Relaxed structures from a DFT study of a stack of α-In2Se3 (fourfold side down), α-In2Se3 (fourfold side down) and α-In2Se3 (fourfold side up) (bottom to top) in AbBcA BcCaB CbAaC stacking; sites lettered from the bottom, anions in capitals

They can include metastable forms, forms that only their symmetry keeps from distorting, and reference structures, such as a clean host or a free molecule. Many lattices were held, and may come from another functional.

A free-standing sheet (6 In and 9 Se atoms), relaxed in r2SCAN+rVV10:
15
Lattice="3.4881 -2.0138 0 3.4881 2.0138 0 0 0 41" pbc="T T F"
Se 0 0 7.31
In 2.325 0 8.552
Se 2.325 0 11.064
In 4.651 0 12.746
Se 0 0 14.064
Se 2.325 0 17.124
In 4.651 0 18.363
Se 4.651 0 20.876
In 0 0 22.557
Se 2.325 0 23.874
Se 4.651 0 26.94
In 2.325 0 28.254
Se 0 0 29.939
In 0 0 32.449
Se 4.651 0 33.694

A free-standing sheet (6 In and 9 Se atoms), relaxed in rev-vdW-DF2:
15
Lattice="3.5131 -2.0283 0 3.5131 2.0283 0 0 0 41" pbc="T T F"
Se 0 0 7.351
In 2.342 0 8.611
Se 2.342 0 11.156
In 4.684 0 12.83
Se 0 0 14.176
Se 2.342 0 17.084
In 4.684 0 18.345
Se 4.684 0 20.892
In 0 0 22.567
Se 2.342 0 23.914
Se 4.684 0 26.827
In 2.342 0 28.17
Se 0 0 29.85
In 0 0 32.391
Se 4.684 0 33.658

A free-standing sheet (6 In and 9 Se atoms), relaxed in optB86b-vdW:
15
Lattice="3.505 -2.0236 0 3.505 2.0236 0 0 0 41" pbc="T T F"
Se 0 0 7.339
In 2.337 0 8.603
Se 2.337 0 11.146
In 4.673 0 12.82
Se 0 0 14.168
Se 2.337 0 17.082
In 4.673 0 18.347
Se 4.673 0 20.891
In 0 0 22.567
Se 2.337 0 23.915
Se 4.673 0 26.835
In 2.337 0 28.18
Se 0 0 29.861
In 0 0 32.4
Se 4.673 0 33.67

A free-standing sheet (6 In and 9 Se atoms), relaxed in LDA:
15
Lattice="3.4482 -1.9908 0 3.4482 1.9908 0 0 0 41" pbc="T T F"
Se 0 0 7.675
In 2.299 0 8.914
Se 2.299 0 11.419
In 4.598 0 13.055
Se 0 0 14.384
Se 2.299 0 17.137
In 4.598 0 18.381
Se 4.598 0 20.888
In 0 0 22.524
Se 2.299 0 23.854
Se 4.598 0 26.623
In 2.299 0 27.948
Se 0 0 29.591
In 0 0 32.093
Se 4.598 0 33.338
